Relaxed structures from a DFT study of gaseous SnMe3(NHMe); name: trimethyl(methylamido)tin

They can include metastable forms and fragments. An ion may have rearranged or come apart. Learned potentials proposed many of the starting structures.

The neutral form of SnMe3(NHMe) (4 C, 13 H, 1 N and 1 Sn atoms, singlet), relaxed in ωB97X-D3(BJ):
19
pbc="F F F"
Sn -0.322 0.284 -0.22
C -2.327 0.367 -0.928
H -3.028 0.054 -0.14
H -2.454 -0.3 -1.793
H -2.59 1.391 -1.235
C -0.047 1.534 1.492
H -0.785 1.292 2.272
H -0.161 2.595 1.224
H 0.96 1.392 1.913
C 1.109 0.774 -1.717
H 2.13 0.666 -1.324
H 0.996 0.103 -2.581
H 0.981 1.812 -2.058
C 1.29 -1.978 0.909
N 0.027 -1.66 0.255
H 1.467 -3.068 0.927
H 2.123 -1.536 0.335
H 1.382 -1.609 1.951
H -0.747 -2.115 0.721

The cation of SnMe3(NHMe) (4 C, 13 H, 1 N and 1 Sn atoms, charge +1, doublet), relaxed in ωB97X-D3(BJ):
19
pbc="F F F"
Sn -0.375 0.579 -0.288
C -2.377 0.346 -0.897
H -3.011 0.056 -0.048
H -2.456 -0.408 -1.694
H -2.749 1.304 -1.292
C 0.007 1.622 1.506
H -0.7 1.318 2.29
H -0.114 2.7 1.325
H 1.037 1.444 1.848
C 1.115 0.688 -1.779
H 2.113 0.541 -1.343
H 0.938 -0.065 -2.56
H 1.084 1.685 -2.242
C 1.288 -1.922 0.97
N 0.04 -1.473 0.436
H 1.66 -2.782 0.378
H 2.033 -1.117 0.976
H 1.136 -2.309 1.997
H -0.669 -2.209 0.418

The anion of SnMe3(NHMe) (4 C, 13 H, 1 N and 1 Sn atoms, charge -1, doublet), relaxed in ωB97X-D3(BJ):
19
pbc="F F F"
Sn -0.216 0.172 0.45
C -2.145 0.438 -0.539
H -2.966 0.533 0.191
H -2.352 -0.418 -1.201
H -2.123 1.361 -1.146
C -0.218 2.215 1.461
H -0.996 2.255 2.242
H -0.428 2.985 0.694
H 0.764 2.417 1.923
C 1.199 0.741 -1.117
H 2.228 0.844 -0.731
H 1.198 -0.015 -1.919
H 0.899 1.714 -1.544
C 1.215 -2.577 0.166
N -0.088 -1.982 -0.086
H 1.257 -3.643 -0.145
H 1.981 -2.048 -0.43
H 1.56 -2.538 1.225
H -0.769 -2.452 0.508

The neutral form of SnMe2(NHMe) (3 C, 10 H, 1 N and 1 Sn atoms, doublet), relaxed in ωB97X-D3(BJ):
15
pbc="F F F"
Sn -0.181 0.903 0.427
C -1.565 -0.592 1.13
H -1.729 -1.324 0.324
H -2.526 -0.125 1.391
H -1.178 -1.115 2.016
C -1.021 1.915 -1.279
H -1.85 2.569 -0.974
H -0.258 2.526 -1.783
H -1.398 1.16 -1.987
C 1.974 -1.272 0.364
N 1.322 -0.207 -0.385
H 2.747 -0.921 1.075
H 1.222 -1.829 0.946
H 2.453 -1.998 -0.317
H 1.986 0.311 -0.948

The cation of SnMe2(NHMe) (3 C, 10 H, 1 N and 1 Sn atoms, charge +1, singlet), relaxed in ωB97X-D3(BJ):
15
pbc="F F F"
Sn -0.483 0.392 -0.175
C -1.637 -0.773 1.129
H -1.789 -1.767 0.681
H -2.611 -0.295 1.299
H -1.102 -0.887 2.083
C -1.008 2.022 -1.381
H -1.394 2.834 -0.746
H -0.128 2.369 -1.939
H -1.798 1.714 -2.081
C 2.021 -1.242 0.433
N 1.374 -0.139 -0.284
H 2.837 -0.869 1.071
H 1.292 -1.755 1.076
H 2.432 -1.98 -0.272
H 1.996 0.374 -0.895

The anion of SnMe2(NHMe) (3 C, 10 H, 1 N and 1 Sn atoms, charge -1, singlet), relaxed in ωB97X-D3(BJ):
15
pbc="F F F"
Sn -0.671 1.199 -0.798
C 0.007 1.406 1.323
H 0.177 0.424 1.8
H 0.939 1.996 1.399
H -0.772 1.936 1.901
C -2.055 -0.463 -0.297
H -2.892 -0.087 0.32
H -2.479 -0.915 -1.211
H -1.538 -1.254 0.275
C 1.567 -0.952 -0.522
N 0.9 -0.083 -1.47
H 2.175 -0.432 0.254
H 2.241 -1.687 -1.017
H 0.814 -1.544 0.027
H 1.587 0.457 -1.985
